Relaxed crystal structures

TaNi3 (Pm-3m), relaxed in r2SCAN:
{"group": "Pm-3m", "cell": {"a": 3.648}, "sites": [["Ni", "3c", 0, 0.5, 0.5], ["Ta", "1a", 0, 0, 0]]}

Ni3AlB (Pm-3m), relaxed in r2SCAN:
{"group": "Pm-3m", "cell": {"a": 3.77}, "sites": [["Ni", "3c", 0, 0.5, 0.5], ["Al", "1a", 0, 0, 0], ["B", "1b", 0.5, 0.5, 0.5]]}

CrNi3 (Pm-3m), relaxed in r2SCAN:
{"group": "Pm-3m", "cell": {"a": 3.528}, "sites": [["Ni", "3c", 0, 0.5, 0.5], ["Cr", "1a", 0, 0, 0]]}

TiNi3 (Pm-3m), relaxed in r2SCAN:
{"group": "Pm-3m", "cell": {"a": 3.572}, "sites": [["Ni", "3c", 0, 0.5, 0.5], ["Ti", "1a", 0, 0, 0]]}
